Relaxed structures from a DFT study of Mn on Ga's site at the P core of the 30° Shockley partial in GaP (F-43m)

They can include metastable forms and reference structures, such as a clean host or a free molecule. Learned potentials proposed many of the starting structures, and made any amorphous part.

The defect in the dipole's cell (Ga287MnP288, charge -3, net moment 5 μB), relaxed in r2SCAN:
576
Lattice="20.6184 -18.908 0.9328 19.5518 18.908 -0.8187 0 0 15.4207" pbc="T T T"
P 12.012 9.041 -0.348
Ga 27.625 9.839 -0.268
P 16.526 5.885 -0.183
Ga 25.44 6.678 -0.194
P 18.737 9.029 -0.156
P 25.413 9.031 -0.195
Ga 14.255 9.819 -0.227
P 14.282 12.188 -0.198
Ga 23.283 3.532 -0.095
P 23.223 5.89 -0.145
Ga 18.754 6.667 -0.147
Ga 20.965 9.815 -0.147
P 20.969 12.174 -0.108
Ga 16.524 12.967 -0.123
Ga 23.194 12.965 -0.13
P 23.214 15.32 -0.05
Ga 14.574 0.355 0.035
P 16.582 15.329 -0.037
Ga 18.824 16.131 -0.007
P 12.438 -0.492 0.103
Ga 25.824 -2.746 0.227
Ga 12.505 -2.815 0.285
P 28.167 -6.668 0.388
Ga 10.323 -6.052 0.447
P 30.424 -3.446 0.388
Ga 30.407 -5.835 0.479
P 10.351 -3.751 0.471
P 8.073 -6.736 0.585
Ga 5.876 -2.781 0.724
Ga 32.692 -2.7 0.828
P 5.894 -0.42 0.946
Ga 3.754 0.41 0.976
P 39.605 -0.408 1.07
Ga 37.416 0.397 1.123
P 32.865 -0.353 1.231
P 4.059 2.765 1.179
Ga 6.351 3.504 1.266
P 6.39 5.883 1.341
Ga 33.164 3.605 1.445
P 33.201 5.952 1.481
Ga 8.645 6.651 1.499
P 10.98 2.664 1.605
P 30.95 2.889 1.611
P 13.156 5.877 1.647
Ga 28.759 6.732 1.613
P 28.747 9.071 1.636
Ga 10.892 9.855 1.555
P 9.201 -0.635 1.721
Ga 13.2 3.501 1.711
P 26.559 5.902 1.726
Ga 15.39 6.665 1.73
P 15.382 9.033 1.714
Ga 24.303 9.818 1.742
P 17.724 2.743 1.824
P 24.404 2.748 1.838
Ga 19.941 3.528 1.84
Ga 26.612 3.542 1.777
P 19.885 5.888 1.788
Ga 22.106 6.673 1.783
P 22.081 9.03 1.776
Ga 17.616 9.815 1.769
P 17.632 12.178 1.807
P 24.299 12.17 1.778
Ga 19.864 12.967 1.829
P 28.885 -0.389 1.882
Ga 24.532 0.389 1.935
P 19.905 15.327 1.911
Ga 22.134 16.131 1.9
P 15.698 -0.41 1.985
P 22.324 -0.404 1.97
Ga 11.326 0.32 1.973
Ga 17.882 0.385 1.967
P 18.003 -16.142 2.127
Ga 20.231 -15.346 2.101
P 20.235 -3.546 2.102
Ga 15.789 -2.766 2.115
Ga 22.455 -2.762 2.106
P 20.296 -12.983 2.171
Ga 15.866 -12.182 2.224
Ga 22.533 -12.201 2.186
P 15.87 -9.828 2.245
P 22.551 -9.837 2.207
Ga 18.09 -9.044 2.203
P 18.07 -6.688 2.183
P 24.779 -6.693 2.222
Ga 20.29 -5.904 2.17
P 13.604 -3.598 2.206
P 26.971 -3.535 2.197
Ga 29.202 -2.708 2.239
Ga 30.937 0.631 2.243
Ga 24.79 -9.06 2.256
Ga 13.63 -5.94 2.253
Ga 27.014 -5.898 2.289
P 29.277 -9.867 2.392
Ga 11.433 -9.1 2.357
P 11.432 -6.773 2.367
P 31.53 -6.668 2.441
Ga 9.215 -2.917 2.352
Ga 6.967 -5.947 2.532
P 6.976 -3.607 2.602
Ga 33.783 -5.913 2.652
P 33.834 -3.549 2.738
Ga 36.1 -2.778 2.833
Ga 7.231 0.308 2.82
P 2.665 -0.409 2.876
Ga 0.493 0.402 2.925
P 36.326 -0.419 3.039
Ga 34.138 0.363 3.133
P 7.512 2.671 3.183
P 34.244 2.753 3.331
Ga 32.099 6.728 3.431
Ga 9.799 3.414 3.479
P 9.776 5.822 3.45
P 29.858 6.023 3.544
P 12.014 9.039 3.507
Ga 29.885 3.701 3.551
Ga 12.009 6.652 3.551
Ga 14.254 9.822 3.63
Ga 27.635 9.843 3.583
P 14.363 2.735 3.682
P 27.726 2.76 3.698
Ga 16.584 3.525 3.733
P 16.53 5.889 3.673
P 23.229 5.892 3.709
Ga 18.758 6.671 3.709
Ga 25.445 6.687 3.659
P 18.741 9.032 3.698
P 25.419 9.041 3.659
Ga 20.969 9.82 3.708
P 14.276 12.193 3.66
P 20.978 12.179 3.744
Ga 16.519 12.969 3.738
Ga 23.204 12.975 3.72
Ga 27.799 0.378 3.826
P 21.072 2.744 3.78
Ga 23.284 3.533 3.759
P 16.571 15.331 3.83
P 23.242 15.329 3.792
P 19.004 -0.402 3.907
P 25.605 -0.403 3.901
Ga 14.544 0.374 3.877
Ga 21.205 0.386 3.889
Ga 18.813 16.13 3.856
P 21.324 -16.139 4.023
Ga 23.577 -15.35 4.044
Ga 19.112 -2.759 4.021
P 12.363 -0.43 3.959
Ga 16.901 -15.349 4.072
P 16.962 -12.985 4.137
P 23.642 -12.984 4.116
Ga 19.187 -12.197 4.107
P 19.201 -9.835 4.129
Ga 21.43 -9.052 4.13
P 21.413 -6.691 4.107
Ga 16.953 -5.904 4.113
Ga 23.643 -5.91 4.133
P 23.588 -3.55 4.058
P 16.905 -3.55 4.052
Ga 12.463 -2.786 4.105
Ga 25.815 -2.754 4.091
Ga 25.897 -12.225 4.192
P 25.919 -9.847 4.196
Ga 14.761 -9.051 4.188
P 14.744 -6.704 4.178
P 28.17 -6.669 4.242
P 30.437 -3.444 4.239
P 12.547 -9.842 4.276
Ga 28.162 -9.053 4.294
Ga 10.308 -5.964 4.284
Ga 30.411 -5.835 4.332
P 10.29 -3.635 4.288
P 8.079 -6.723 4.436
Ga 5.915 -2.758 4.567
Ga 32.727 -2.733 4.672
P 6.027 -0.406 4.737
Ga 31.004 0.627 4.725
Ga 3.851 0.386 4.776
P 39.562 -0.408 4.955
Ga 37.37 0.396 5.015
P 4.081 2.752 5.022
P 33.051 -0.412 5.08
Ga 6.376 3.47 5.113
P 6.401 5.862 5.185
Ga 33.183 3.611 5.282
P 33.209 5.957 5.339
Ga 8.651 6.64 5.347
P 30.986 2.873 5.429
Ga 10.892 9.854 5.409
P 9.077 -0.561 5.517
P 10.979 2.676 5.481
P 13.159 5.881 5.505
Ga 28.755 6.75 5.495
P 28.745 9.089 5.503
Ga 13.196 3.506 5.578
Ga 26.604 3.551 5.614
P 19.887 5.89 5.643
P 26.556 5.911 5.582
Ga 15.393 6.668 5.586
Ga 22.108 6.676 5.637
P 15.385 9.036 5.567
P 22.084 9.033 5.631
Ga 17.621 9.817 5.623
Ga 24.305 9.825 5.597
P 24.304 12.177 5.631
P 29.061 -0.339 5.728
P 17.727 2.747 5.684
P 24.398 2.75 5.694
Ga 19.944 3.529 5.698
P 17.64 12.179 5.659
Ga 19.873 12.971 5.68
Ga 22.159 16.136 5.743
P 15.668 -0.402 5.828
P 22.306 -0.406 5.839
Ga 17.865 0.387 5.813
Ga 24.503 0.391 5.814
P 19.925 15.33 5.76
Ga 11.168 0.314 5.854
P 17.993 -16.143 5.987
Ga 20.224 -15.347 5.96
P 20.293 -12.983 6.028
Ga 22.53 -12.198 6.042
P 18.069 -6.687 6.045
Ga 20.29 -5.904 6.029
P 13.571 -3.557 6.044
P 20.233 -3.547 5.964
P 26.993 -3.517 6.049
Ga 15.769 -2.759 5.965
Ga 22.452 -2.763 5.966
Ga 15.872 -12.18 6.081
P 15.873 -9.828 6.107
P 22.553 -9.833 6.062
Ga 24.793 -9.054 6.108
Ga 18.092 -9.043 6.063
P 24.787 -6.686 6.075
Ga 13.615 -5.908 6.101
Ga 27.023 -5.884 6.141
Ga 29.231 -2.676 6.087
P 29.28 -9.875 6.242
Ga 11.423 -9.06 6.21
P 11.41 -6.722 6.21
Ga 9.18 -2.76 6.218
P 31.528 -6.668 6.298
Ga 6.969 -5.927 6.384
Ga 33.779 -5.912 6.517
P 6.98 -3.593 6.458
P 33.823 -3.546 6.617
Ga 36.085 -2.768 6.701
P 2.729 -0.404 6.694
Ga 7.316 0.312 6.744
Ga 0.546 0.399 6.758
P 36.258 -0.403 6.938
Ga 34.053 0.421 7.055
P 7.509 2.692 7.062
P 34.233 2.786 7.197
Ga 9.789 3.433 7.346
P 9.777 5.838 7.308
Ga 32.09 6.735 7.285
Ga 29.891 3.6 7.385
P 29.874 5.956 7.389
Ga 12.011 6.66 7.408
P 12.017 9.046 7.362
Ga 27.629 9.865 7.439
P 14.361 2.741 7.541
P 27.708 2.778 7.543
P 16.531 5.893 7.53
Ga 25.442 6.688 7.516
P 25.419 9.044 7.515
Ga 14.259 9.822 7.484
P 14.286 12.191 7.513
Ga 27.876 0.425 7.62
P 21.071 2.745 7.639
Ga 16.581 3.528 7.591
Ga 23.284 3.536 7.617
P 23.226 5.895 7.566
Ga 18.759 6.673 7.564
P 18.743 9.035 7.554
Ga 20.971 9.823 7.563
P 20.981 12.183 7.599
Ga 16.529 12.97 7.588
Ga 23.208 12.98 7.574
P 23.245 15.335 7.649
P 25.665 -0.391 7.729
Ga 14.522 0.379 7.734
Ga 21.183 0.385 7.749
P 16.591 15.331 7.675
Ga 18.836 16.131 7.705
P 12.34 -0.41 7.794
P 18.978 -0.4 7.762
P 21.339 -16.141 7.869
Ga 23.59 -15.354 7.884
Ga 16.903 -15.346 7.935
P 16.885 -3.544 7.905
P 23.598 -3.544 7.91
Ga 19.096 -2.758 7.876
Ga 25.826 -2.745 7.938
P 16.964 -12.983 7.996
P 23.648 -12.987 7.964
Ga 19.189 -12.197 7.964
Ga 25.902 -12.226 8.031
P 19.206 -9.835 7.985
P 25.92 -9.848 8.044
Ga 21.434 -9.05 7.986
Ga 14.751 -9.041 8.039
P 14.726 -6.69 8.027
P 21.419 -6.689 7.962
Ga 16.941 -5.899 7.968
Ga 23.649 -5.906 7.987
Ga 12.441 -2.76 7.967
P 12.53 -9.821 8.131
Ga 28.161 -9.05 8.14
P 28.167 -6.668 8.094
Ga 10.297 -5.92 8.141
P 10.263 -3.592 8.139
P 30.424 -3.447 8.098
Ga 30.407 -5.836 8.188
P 8.076 -6.706 8.29
Ga 5.918 -2.754 8.423
Ga 32.692 -2.701 8.539
P 6.029 -0.396 8.61
Ga 3.855 0.394 8.631
P 39.624 -0.409 8.795
Ga 37.431 0.395 8.843
P 32.863 -0.355 8.944
P 4.078 2.761 8.875
Ga 6.361 3.51 8.96
P 6.395 5.892 9.038
Ga 33.164 3.606 9.156
P 33.203 5.954 9.19
Ga 8.646 6.669 9.193
P 10.972 2.69 9.339
P 30.951 2.89 9.321
Ga 28.76 6.747 9.323
P 28.744 9.091 9.344
Ga 10.895 9.861 9.263
Ga 13.189 3.512 9.436
P 13.159 5.888 9.361
P 26.561 5.91 9.435
Ga 15.392 6.672 9.443
P 15.387 9.04 9.425
P 9.093 -0.534 9.512
P 17.72 2.747 9.541
P 24.405 2.751 9.548
Ga 26.613 3.549 9.487
P 19.884 5.889 9.5
Ga 22.106 6.676 9.494
P 22.083 9.034 9.487
Ga 17.622 9.821 9.479
Ga 24.304 9.826 9.452
P 17.641 12.185 9.517
P 24.302 12.178 9.487
Ga 19.876 12.975 9.537
P 28.885 -0.389 9.592
Ga 24.532 0.391 9.645
Ga 19.938 3.529 9.554
P 19.929 15.335 9.621
Ga 22.167 16.139 9.603
P 15.641 -0.397 9.692
P 22.324 -0.403 9.679
Ga 11.197 0.328 9.73
Ga 17.842 0.386 9.672
P 18.01 -16.144 9.838
Ga 20.238 -15.349 9.81
P 20.234 -3.545 9.812
Ga 15.75 -2.752 9.823
Ga 22.455 -2.761 9.816
P 20.301 -12.986 9.881
Ga 15.867 -12.18 9.935
Ga 22.537 -12.203 9.894
P 22.555 -9.838 9.916
Ga 18.091 -9.043 9.914
P 18.069 -6.687 9.893
P 24.781 -6.694 9.93
Ga 20.29 -5.903 9.88
P 13.55 -3.55 9.903
P 26.973 -3.536 9.907
Ga 29.203 -2.708 9.948
P 15.871 -9.826 9.954
Ga 24.793 -9.06 9.96
Ga 13.603 -5.896 9.956
Ga 27.016 -5.899 9.997
Ga 30.936 0.632 9.953
P 29.279 -9.854 10.092
Ga 11.411 -9.025 10.07
P 11.385 -6.673 10.083
Ga 9.171 -2.747 10.093
P 31.533 -6.663 10.15
Ga 6.967 -5.931 10.241
P 6.982 -3.598 10.312
Ga 33.785 -5.91 10.362
P 33.837 -3.547 10.448
Ga 36.105 -2.778 10.543
P 2.763 -0.4 10.573
Ga 0.562 0.396 10.632
Ga 7.279 0.376 10.567
P 36.329 -0.419 10.75
Ga 34.14 0.362 10.843
P 7.49 2.737 10.906
P 34.248 2.752 11.039
P 9.767 5.872 11.149
Ga 32.095 6.739 11.13
Ga 9.776 3.482 11.186
P 12.017 9.051 11.217
Ga 29.885 3.705 11.259
P 29.858 6.027 11.25
Ga 12.009 6.666 11.263
Ga 14.258 9.829 11.34
Ga 27.637 9.853 11.295
P 14.348 2.736 11.398
P 27.726 2.762 11.407
Ga 16.569 3.524 11.449
P 16.527 5.89 11.386
P 23.229 5.893 11.419
Ga 18.755 6.671 11.42
Ga 25.446 6.691 11.369
P 18.742 9.034 11.409
P 25.42 9.046 11.369
Ga 20.97 9.822 11.418
P 14.28 12.199 11.37
Ga 16.524 12.973 11.447
Ga 23.209 12.977 11.432
Ga 27.8 0.378 11.534
P 21.071 2.744 11.491
Ga 23.283 3.534 11.469
P 20.982 12.182 11.455
P 16.579 15.334 11.538
P 23.252 15.337 11.512
P 18.991 -0.401 11.603
P 25.606 -0.403 11.61
Ga 14.476 0.369 11.603
Ga 21.196 0.385 11.592
Ga 18.823 16.132 11.561
P 21.34 -16.141 11.729
Ga 23.59 -15.355 11.74
P 16.892 -3.545 11.749
Ga 19.101 -2.758 11.725
P 12.288 -0.393 11.7
Ga 16.905 -15.35 11.781
P 16.966 -12.986 11.845
P 23.65 -12.987 11.823
Ga 19.19 -12.198 11.815
P 19.204 -9.836 11.837
Ga 21.433 -9.053 11.839
P 21.415 -6.692 11.816
Ga 16.946 -5.899 11.816
Ga 23.646 -5.912 11.842
P 23.59 -3.552 11.766
Ga 25.816 -2.755 11.8
Ga 12.434 -2.725 11.83
Ga 25.9 -12.214 11.889
P 25.92 -9.839 11.902
Ga 14.758 -9.039 11.888
P 14.733 -6.691 11.869
P 30.438 -3.443 11.948
P 12.541 -9.826 11.964
Ga 28.164 -9.049 12.001
P 28.171 -6.666 11.951
Ga 10.272 -5.865 12.035
Ga 30.412 -5.833 12.042
P 10.224 -3.502 12.068
P 8.072 -6.711 12.15
Ga 5.936 -2.782 12.28
Ga 32.728 -2.732 12.381
Ga 31.002 0.629 12.433
P 6.119 -0.418 12.472
Ga 3.914 0.393 12.512
P 39.587 -0.406 12.649
Ga 37.387 0.396 12.717
P 4.083 2.762 12.735
P 33.049 -0.411 12.787
Ga 6.353 3.53 12.816
P 6.395 5.902 12.898
Ga 33.184 3.612 12.985
P 33.209 5.957 13.035
P 10.913 2.701 13.142
P 30.986 2.874 13.136
Ga 8.65 6.659 13.059
Ga 10.894 9.86 13.12
P 13.152 5.878 13.216
Ga 28.755 6.745 13.204
P 28.744 9.084 13.21
Ga 13.144 3.494 13.276
Ga 26.604 3.549 13.322
P 26.556 5.909 13.29
Ga 15.384 6.666 13.297
Ga 22.105 6.671 13.347
P 15.383 9.035 13.278
P 22.078 9.028 13.342
Ga 17.619 9.816 13.334
Ga 24.3 9.814 13.309
P 24.291 12.164 13.348
P 29.06 -0.339 13.438
P 17.724 2.743 13.391
P 24.398 2.749 13.403
Ga 19.94 3.526 13.408
P 19.884 5.886 13.353
P 17.639 12.179 13.369
Ga 19.872 12.97 13.391
P 15.672 -0.407 13.524
P 22.304 -0.407 13.541
Ga 17.864 0.383 13.515
Ga 24.502 0.389 13.521
P 19.921 15.331 13.471
Ga 22.154 16.136 13.457
P 17.999 -16.142 13.695
Ga 20.232 -15.348 13.666
P 20.297 -12.985 13.736
Ga 22.535 -12.2 13.749
P 18.068 -6.687 13.746
Ga 20.289 -5.904 13.734
P 13.573 -3.566 13.738
P 20.231 -3.547 13.666
Ga 15.768 -2.761 13.67
Ga 22.45 -2.764 13.672
Mn 11.086 0.332 13.686
Ga 15.872 -12.178 13.784
P 15.873 -9.826 13.806
P 22.555 -9.834 13.771
Ga 24.795 -9.055 13.819
Ga 18.092 -9.043 13.767
P 24.787 -6.686 13.786
Ga 13.618 -5.912 13.803
P 26.994 -3.518 13.759
Ga 29.231 -2.676 13.797
Ga 11.424 -9.071 13.903
P 11.414 -6.735 13.898
Ga 27.025 -5.886 13.852
P 29.28 -9.861 13.956
P 31.529 -6.663 14.009
Ga 6.957 -5.96 14.103
Ga 9.159 -2.855 14.122
Ga 33.78 -5.909 14.227
P 6.95 -3.626 14.195
P 33.823 -3.544 14.326
Ga 36.086 -2.766 14.407
P 2.738 -0.401 14.405
Ga 0.548 0.399 14.461
Ga 7.061 0.363 14.512
P 36.258 -0.401 14.635
Ga 34.052 0.424 14.758
P 7.454 2.715 14.759
P 9.133 -0.603 14.886
P 34.232 2.789 14.903
Ga 9.769 3.432 15.019
P 9.761 5.839 15.026
Ga 32.095 6.718 14.984
Ga 29.89 3.595 15.094
P 29.874 5.95 15.097
Ga 12.002 6.653 15.115
P 14.35 2.719 15.236
Ga 27.874 0.422 15.329
P 21.071 2.742 15.347
P 27.706 2.775 15.253
Ga 16.568 3.519 15.295
P 25.662 -0.392 15.437
P 18.987 -0.403 15.464
Ga 21.188 0.383 15.455
P 21.336 -16.14 15.583
Ga 23.585 -15.352 15.599
Ga 16.903 -15.344 15.641
P 16.896 -3.551 15.606
P 23.596 -3.545 15.619
Ga 19.103 -2.76 15.582
P 16.962 -12.981 15.702
P 23.647 -12.986 15.677
Ga 19.188 -12.196 15.671
P 19.204 -9.834 15.693
Ga 14.755 -9.052 15.743
Ga 21.433 -9.05 15.695
P 14.735 -6.701 15.727
P 21.417 -6.689 15.67
Ga 16.947 -5.905 15.673
Ga 23.648 -5.907 15.697
Ga 25.899 -12.219 15.753
P 12.538 -9.845 15.821
P 25.919 -9.843 15.762
Ga 28.161 -9.051 15.859
